Relaxed crystal structures

Mg15BeSi16As24P8 (P1), relaxed in r2SCANh:
{"group": "P1", "cell": {"a": 12.025, "b": 11.652, "c": 11.58, "alpha": 89.95, "beta": 118.24, "gamma": 90}, "sites": [["Be", "1a", 0.6217, 0.2504, 0.4321], ["Mg", "1a", 0.6233, 0.2501, 0.9333], ["Mg", "1a", 0.6186, 0.75, 0.4311], ["Mg", "1a", 0.6213, 0.75, 0.9326], ["Mg", "1a", 0.1211, -0.0003, 0.4321], ["Mg", "1a", 0.1206, -0.0019, 0.931], ["Mg", "1a", 0.1213, 0.5022, 0.4333], ["Mg", "1a", 0.1214, 0.5001, 0.9327], ["Mg", "1a", 0.8783, -0.0011, 0.0675], ["Mg", "1a", 0.876, 0.0024, 0.565], ["Mg", "1a", 0.8782, 0.5014, 0.0673], ["Mg", "1a", 0.8763, 0.4977, 0.5675], ["Mg", "1a", 0.38, 0.2498, 0.0723], ["Mg", "1a", 0.3788, 0.2502, 0.5645], ["Mg", "1a", 0.3808, 0.7494, 0.0687], ["Mg", "1a", 0.3805, 0.7509, 0.5688], ["Si", "1a", 0.117, 0.244, 0.186], ["Si", "1a", 0.1252, 0.2441, 0.6904], ["Si", "1a", 0.1264, 0.7437, 0.1908], ["Si", "1a", 0.123, 0.7441, 0.6894], ["Si", "1a", 0.8749, 0.2451, 0.3148], ["Si", "1a", 0.8742, 0.2434, 0.804], ["Si", "1a", 0.8758, 0.7451, 0.3107], ["Si", "1a", 0.8756, 0.743, 0.8097], ["Si", "1a", 0.6247, 0.4878, 0.1963], ["Si", "1a", 0.6213, 0.4885, 0.683], ["Si", "1a", 0.6214, 1.0001, 0.1935], ["Si", "1a", 0.6241, 0.9998, 0.6838], ["Si", "1a", 0.3787, 0.4881, 0.3127], ["Si", "1a", 0.3787, 0.4934, 0.8128], ["Si", "1a", 0.3778, 0.9993, 0.3108], ["Si", "1a", 0.3785, 0.9946, 0.8108], ["As", "1a", -0.005, 0.3527, -0.0052], ["As", "1a", 0.0025, 0.3534, 0.5023], ["As", "1a", 0, 0.85, 0], ["As", "1a", -0.001, 0.8528, 0.5], ["As", "1a", 0.4997, 0.1039, 0.0003], ["As", "1a", 0.5092, 0.1156, 0.4927], ["As", "1a", 0.5024, 0.5975, 0.0059], ["As", "1a", 0.4976, 0.6002, 0.4984], ["As", "1a", 0.2445, 0.3701, 0.3548], ["As", "1a", 0.2521, 0.3702, 0.8602], ["As", "1a", 0.253, 0.8726, 0.3593], ["As", "1a", 0.2523, 0.8698, 0.8582], ["As", "1a", 0.7518, 0.3706, 0.1446], ["As", "1a", 0.7387, 0.3593, 0.6236], ["As", "1a", 0.7476, 0.8748, 0.1454], ["As", "1a", 0.7493, 0.8707, 0.6406], ["As", "1a", 0.739, 0.1331, 0.3648], ["As", "1a", 0.7519, 0.1205, 0.857], ["As", "1a", 0.7497, 0.6204, 0.3589], ["As", "1a", 0.7478, 0.6164, 0.8526], ["As", "1a", 0.2444, 0.1208, 0.1394], ["As", "1a", 0.2513, 0.1205, 0.6419], ["As", "1a", 0.2536, 0.6179, 0.1439], ["As", "1a", 0.2521, 0.6213, 0.6444], ["P", "1a", -0.0045, 0.1419, 0.2504], ["P", "1a", 0.0017, 0.1415, 0.7495], ["P", "1a", 0, 0.6443, 0.25], ["P", "1a", -0.0009, 0.6417, 0.7493], ["P", "1a", 0.511, 0.3787, 0.2683], ["P", "1a", 0.4997, 0.3909, 0.7492], ["P", "1a", 0.498, 0.8947, 0.2496], ["P", "1a", 0.5022, 0.8967, 0.7471]]}

Mg15AlSi15BAs24P8 (P1), relaxed in r2SCANh:
{"group": "P1", "cell": {"a": 12.118, "b": 11.559, "c": 11.518, "alpha": 89.93, "beta": 117.89, "gamma": 90}, "sites": [["B", "1a", 0.6187, 0.2476, 0.4323], ["Mg", "1a", 0.6246, 0.253, 0.9335], ["Mg", "1a", 0.6174, 0.7494, 0.4298], ["Mg", "1a", 0.6219, 0.7503, 0.9345], ["Mg", "1a", 0.1223, 0.0006, 0.4302], ["Mg", "1a", 0.1194, -0.0039, 0.93], ["Mg", "1a", 0.122, 0.5033, 0.4365], ["Mg", "1a", 0.1213, 0.4993, 0.9321], ["Mg", "1a", 0.8788, -0.0024, 0.0679], ["Mg", "1a", 0.8749, 0.0037, 0.5647], ["Mg", "1a", 0.877, 0.5019, 0.0663], ["Mg", "1a", 0.8793, 0.4969, 0.567], ["Mg", "1a", 0.3852, 0.2473, 0.0741], ["Mg", "1a", 0.3702, 0.2536, 0.5619], ["Mg", "1a", 0.3769, 0.749, 0.0678], ["Mg", "1a", 0.3827, 0.7515, 0.5696], ["Si", "1a", 0.1135, 0.2402, 0.1806], ["Si", "1a", 0.1292, 0.2471, 0.6952], ["Si", "1a", 0.1283, 0.7425, 0.1926], ["Si", "1a", 0.123, 0.7453, 0.6889], ["Al", "1a", 0.8761, 0.247, 0.3182], ["Si", "1a", 0.8731, 0.2406, 0.7992], ["Si", "1a", 0.8753, 0.746, 0.3112], ["Si", "1a", 0.8746, 0.742, 0.8085], ["Si", "1a", 0.6285, 0.4848, 0.1991], ["Si", "1a", 0.617, 0.4849, 0.6775], ["Si", "1a", 0.6174, 0.0031, 0.1981], ["Si", "1a", 0.6265, 0.0035, 0.682], ["Si", "1a", 0.3788, 0.482, 0.3148], ["Si", "1a", 0.3799, 0.4953, 0.8153], ["Si", "1a", 0.3767, 0.0027, 0.3074], ["Si", "1a", 0.3801, 0.9948, 0.8111], ["As", "1a", 0.9912, 0.3531, 0.9894], ["As", "1a", 0.01, 0.3564, 0.5115], ["As", "1a", -0.0005, 0.8479, 0.0002], ["As", "1a", -0.001, 0.855, 0.4993], ["As", "1a", 0.5033, 0.1037, 0.0005], ["As", "1a", 0.5078, 0.1277, 0.4885], ["As", "1a", 0.5013, 0.5976, 0.0109], ["As", "1a", 0.4957, 0.599, 0.496], ["As", "1a", 0.2378, 0.369, 0.3496], ["As", "1a", 0.2579, 0.3707, 0.8674], ["As", "1a", 0.2564, 0.8734, 0.3611], ["As", "1a", 0.2529, 0.8703, 0.8583], ["As", "1a", 0.7504, 0.3735, 0.1408], ["As", "1a", 0.733, 0.3529, 0.6099], ["As", "1a", 0.7465, 0.8792, 0.1496], ["As", "1a", 0.7488, 0.8708, 0.6386], ["As", "1a", 0.7295, 0.1387, 0.3728], ["As", "1a", 0.7525, 0.1211, 0.8571], ["As", "1a", 0.75, 0.6202, 0.3606], ["As", "1a", 0.7461, 0.6129, 0.8481], ["As", "1a", 0.2446, 0.1217, 0.1343], ["As", "1a", 0.2508, 0.1197, 0.6432], ["As", "1a", 0.2546, 0.6141, 0.1447], ["As", "1a", 0.2548, 0.6237, 0.6461], ["P", "1a", 0.9977, 0.1376, 0.2471], ["P", "1a", 0.0039, 0.1405, 0.7495], ["P", "1a", 0.0001, 0.6447, 0.2509], ["P", "1a", -0.0011, 0.6416, 0.7487], ["P", "1a", 0.5177, 0.3666, 0.2795], ["P", "1a", 0.4968, 0.3904, 0.7472], ["P", "1a", 0.4944, 0.8936, 0.2487], ["P", "1a", 0.5039, 0.8993, 0.7446]]}

Mg15BeSnSi15As24P8 (P1), relaxed in r2SCANh:
{"group": "P1", "cell": {"a": 12.089, "b": 11.675, "c": 11.606, "alpha": 90.07, "beta": 118.15, "gamma": 89.95}, "sites": [["Be", "1a", 0.6201, 0.2526, 0.4277], ["Mg", "1a", 0.6213, 0.2517, 0.9347], ["Mg", "1a", 0.6174, 0.7478, 0.4289], ["Mg", "1a", 0.6227, 0.7474, 0.9366], ["Mg", "1a", 0.1238, 0.0001, 0.4337], ["Mg", "1a", 0.1111, 0.9982, 0.927], ["Mg", "1a", 0.1186, 0.502, 0.4321], ["Mg", "1a", 0.1292, 0.5, 0.9365], ["Mg", "1a", 0.8844, -0.0019, 0.0746], ["Mg", "1a", 0.8815, 0.003, 0.5639], ["Mg", "1a", 0.8779, 0.5016, 0.067], ["Mg", "1a", 0.8751, 0.4966, 0.5672], ["Mg", "1a", 0.3809, 0.2484, 0.0733], ["Mg", "1a", 0.3723, 0.2527, 0.5625], ["Mg", "1a", 0.3814, 0.7507, 0.0689], ["Mg", "1a", 0.3728, 0.7478, 0.565], ["Si", "1a", 0.1169, 0.2458, 0.1855], ["Si", "1a", 0.1253, 0.2444, 0.6907], ["Si", "1a", 0.1265, 0.7435, 0.1908], ["Si", "1a", 0.1226, 0.742, 0.6903], ["Si", "1a", 0.8753, 0.2453, 0.3156], ["Si", "1a", 0.877, 0.2488, 0.8067], ["Si", "1a", 0.8768, 0.745, 0.3113], ["Si", "1a", 0.8789, 0.7374, 0.8103], ["Si", "1a", 0.6251, 0.4884, 0.196], ["Si", "1a", 0.6206, 0.4885, 0.683], ["Si", "1a", 0.6219, 0, 0.194], ["Sn", "1a", 0.6236, 0.0002, 0.683], ["Si", "1a", 0.3794, 0.4892, 0.3133], ["Si", "1a", 0.3788, 0.4925, 0.8128], ["Si", "1a", 0.3736, 0.0014, 0.3036], ["Si", "1a", 0.3731, 0.9915, 0.814], ["As", "1a", 0.9993, 0.3575, 0.9966], ["As", "1a", 0.0024, 0.3534, 0.5029], ["As", "1a", -0.002, 0.8469, -0.0003], ["As", "1a", 0.0032, 0.851, 0.5003], ["As", "1a", 0.4997, 0.1022, 0.0005], ["As", "1a", 0.4968, 0.1269, 0.4764], ["As", "1a", 0.5018, 0.5969, 0.006], ["As", "1a", 0.4971, 0.6008, 0.4994], ["As", "1a", 0.2432, 0.3728, 0.3531], ["As", "1a", 0.255, 0.368, 0.8613], ["As", "1a", 0.253, 0.8742, 0.3572], ["As", "1a", 0.2453, 0.8692, 0.86], ["As", "1a", 0.7523, 0.3707, 0.1454], ["As", "1a", 0.7372, 0.3591, 0.6234], ["As", "1a", 0.7493, 0.875, 0.1469], ["As", "1a", 0.7631, 0.861, 0.6371], ["As", "1a", 0.7395, 0.133, 0.3649], ["As", "1a", 0.7651, 0.1299, 0.8742], ["As", "1a", 0.7504, 0.6201, 0.3586], ["As", "1a", 0.7472, 0.616, 0.8522], ["As", "1a", 0.239, 0.1213, 0.1328], ["As", "1a", 0.2513, 0.1189, 0.6446], ["As", "1a", 0.2564, 0.6198, 0.1462], ["As", "1a", 0.2496, 0.6182, 0.6447], ["P", "1a", 0.999, 0.1438, 0.2542], ["P", "1a", -0.0001, 0.1444, 0.7484], ["P", "1a", 0.0002, 0.6443, 0.2498], ["P", "1a", 0.0025, 0.6364, 0.7513], ["P", "1a", 0.511, 0.3803, 0.2671], ["P", "1a", 0.4991, 0.3905, 0.7485], ["P", "1a", 0.4987, 0.8957, 0.2502], ["P", "1a", 0.4894, 0.8851, 0.7518]]}

Mg15HfBeSi15As24P8 (P1), relaxed in r2SCANh:
{"group": "P1", "cell": {"a": 12.093, "b": 11.673, "c": 11.616, "alpha": 90.24, "beta": 118.21, "gamma": 89.88}, "sites": [["Be", "1a", 0.6194, 0.2564, 0.4253], ["Mg", "1a", 0.6211, 0.2497, 0.9346], ["Mg", "1a", 0.618, 0.7492, 0.4292], ["Mg", "1a", 0.6235, 0.7454, 0.938], ["Mg", "1a", 0.1218, -0.0002, 0.4335], ["Mg", "1a", 0.1051, 0.998, 0.9252], ["Mg", "1a", 0.1199, 0.5015, 0.4331], ["Mg", "1a", 0.1324, 0.4996, 0.9384], ["Mg", "1a", 0.8793, 0.9999, 0.0713], ["Mg", "1a", 0.8737, 0.0012, 0.5633], ["Mg", "1a", 0.8793, 0.5011, 0.0689], ["Mg", "1a", 0.8757, 0.4971, 0.567], ["Mg", "1a", 0.3794, 0.2487, 0.0735], ["Mg", "1a", 0.3777, 0.2491, 0.5625], ["Mg", "1a", 0.3801, 0.7504, 0.0683], ["Mg", "1a", 0.3768, 0.7494, 0.5691], ["Si", "1a", 0.1168, 0.2456, 0.1852], ["Si", "1a", 0.1248, 0.2434, 0.6895], ["Si", "1a", 0.127, 0.7444, 0.1929], ["Si", "1a", 0.1219, 0.7421, 0.6908], ["Si", "1a", 0.8752, 0.245, 0.315], ["Si", "1a", 0.8779, 0.2507, 0.8064], ["Si", "1a", 0.8769, 0.7457, 0.3122], ["Si", "1a", 0.8812, 0.734, 0.8129], ["Si", "1a", 0.6247, 0.489, 0.1952], ["Si", "1a", 0.621, 0.4883, 0.6833], ["Si", "1a", 0.6209, 0.0001, 0.194], ["Hf", "1a", 0.6179, -0.001, 0.6809], ["Si", "1a", 0.3795, 0.4896, 0.3147], ["Si", "1a", 0.3786, 0.492, 0.8116], ["Si", "1a", 0.3724, 0.0027, 0.3014], ["Si", "1a", 0.3696, 0.9907, 0.8164], ["As", "1a", 1.0012, 0.3586, 0.9971], ["As", "1a", 0.0025, 0.3532, 0.5025], ["As", "1a", 0.996, 0.8463, 0.0014], ["As", "1a", 0.0009, 0.8522, 0.502], ["As", "1a", 0.4984, 0.1024, 0.0014], ["As", "1a", 0.5047, 0.1241, 0.4743], ["As", "1a", 0.5007, 0.5966, 0.0051], ["As", "1a", 0.4982, 0.6014, 0.5006], ["As", "1a", 0.2447, 0.371, 0.3548], ["As", "1a", 0.2554, 0.3672, 0.8603], ["As", "1a", 0.2548, 0.8752, 0.3596], ["As", "1a", 0.2411, 0.8697, 0.8613], ["As", "1a", 0.7519, 0.3703, 0.1449], ["As", "1a", 0.7377, 0.3605, 0.6229], ["As", "1a", 0.7487, 0.875, 0.1474], ["As", "1a", 0.7588, 0.8587, 0.6444], ["As", "1a", 0.7389, 0.134, 0.3644], ["As", "1a", 0.7619, 0.1291, 0.8664], ["As", "1a", 0.7504, 0.6206, 0.3586], ["As", "1a", 0.7483, 0.6142, 0.8538], ["As", "1a", 0.2362, 0.1205, 0.13], ["As", "1a", 0.2525, 0.1182, 0.6449], ["As", "1a", 0.2567, 0.6203, 0.1481], ["As", "1a", 0.2503, 0.6195, 0.6447], ["P", "1a", 0.9983, 0.1433, 0.2528], ["P", "1a", -0.0021, 0.1442, 0.746], ["P", "1a", 0.0011, 0.6447, 0.2517], ["P", "1a", 0.0048, 0.6344, 0.7532], ["P", "1a", 0.5103, 0.382, 0.2661], ["P", "1a", 0.4997, 0.3896, 0.7483], ["P", "1a", 0.4976, 0.8953, 0.2492], ["P", "1a", 0.4915, 0.8877, 0.759]]}

Mg15BePbSi15As24P8 (P1), relaxed in r2SCANh:
{"group": "P1", "cell": {"a": 12.105, "b": 11.682, "c": 11.616, "alpha": 90.11, "beta": 118.14, "gamma": 89.94}, "sites": [["Be", "1a", 0.6193, 0.2532, 0.4259], ["Mg", "1a", 0.6208, 0.252, 0.9348], ["Mg", "1a", 0.6171, 0.7472, 0.4285], ["Mg", "1a", 0.6229, 0.747, 0.9375], ["Mg", "1a", 0.1244, 0.0001, 0.4339], ["Mg", "1a", 0.1079, 0.9981, 0.9254], ["Mg", "1a", 0.1179, 0.502, 0.4316], ["Mg", "1a", 0.1315, 0.4999, 0.9375], ["Mg", "1a", 0.8863, -0.0025, 0.0764], ["Mg", "1a", 0.8834, 0.0037, 0.5637], ["Mg", "1a", 0.8774, 0.5018, 0.0667], ["Mg", "1a", 0.8745, 0.4962, 0.5668], ["Mg", "1a", 0.3811, 0.2481, 0.0733], ["Mg", "1a", 0.3701, 0.2534, 0.5622], ["Mg", "1a", 0.3815, 0.7511, 0.0689], ["Mg", "1a", 0.3705, 0.7473, 0.5636], ["Si", "1a", 0.1169, 0.2463, 0.1852], ["Si", "1a", 0.1254, 0.2446, 0.6906], ["Si", "1a", 0.1265, 0.7434, 0.1908], ["Si", "1a", 0.1226, 0.7413, 0.6906], ["Si", "1a", 0.8754, 0.2454, 0.3157], ["Si", "1a", 0.8778, 0.2504, 0.8072], ["Si", "1a", 0.8771, 0.7449, 0.3114], ["Si", "1a", 0.88, 0.7356, 0.8103], ["Si", "1a", 0.6251, 0.4887, 0.1956], ["Si", "1a", 0.6204, 0.4885, 0.6828], ["Si", "1a", 0.6221, 0, 0.194], ["Pb", "1a", 0.6236, 0.0008, 0.6822], ["Si", "1a", 0.3796, 0.4895, 0.3134], ["Si", "1a", 0.379, 0.4923, 0.8128], ["Si", "1a", 0.3722, 0.0021, 0.3011], ["Si", "1a", 0.3716, 0.9904, 0.8149], ["As", "1a", 1.0004, 0.359, 0.9972], ["As", "1a", 0.0024, 0.3535, 0.5029], ["As", "1a", -0.0025, 0.8457, -0.0005], ["As", "1a", 0.0043, 0.8504, 0.5004], ["As", "1a", 0.4997, 0.1016, 0.0004], ["As", "1a", 0.4917, 0.1311, 0.4703], ["As", "1a", 0.5017, 0.5969, 0.0059], ["As", "1a", 0.4968, 0.6009, 0.4996], ["As", "1a", 0.2428, 0.3735, 0.3525], ["As", "1a", 0.2559, 0.3675, 0.8615], ["As", "1a", 0.2528, 0.8748, 0.3563], ["As", "1a", 0.2432, 0.869, 0.8605], ["As", "1a", 0.7522, 0.3707, 0.1455], ["As", "1a", 0.7365, 0.3588, 0.6231], ["As", "1a", 0.7498, 0.8751, 0.1473], ["As", "1a", 0.7682, 0.8579, 0.636], ["As", "1a", 0.7396, 0.133, 0.3649], ["As", "1a", 0.7699, 0.133, 0.8799], ["As", "1a", 0.7505, 0.6201, 0.3584], ["As", "1a", 0.7469, 0.616, 0.8518], ["As", "1a", 0.2372, 0.1215, 0.1304], ["As", "1a", 0.2511, 0.1182, 0.6453], ["As", "1a", 0.2572, 0.6203, 0.1467], ["As", "1a", 0.2491, 0.6173, 0.6446], ["P", "1a", 0.9999, 0.1443, 0.2551], ["P", "1a", -0.0005, 0.1455, 0.748], ["P", "1a", 0.0002, 0.6442, 0.2496], ["P", "1a", 0.0036, 0.6345, 0.7516], ["P", "1a", 0.5109, 0.3809, 0.2665], ["P", "1a", 0.499, 0.3903, 0.7482], ["P", "1a", 0.4989, 0.8959, 0.2505], ["P", "1a", 0.4852, 0.8813, 0.753]]}
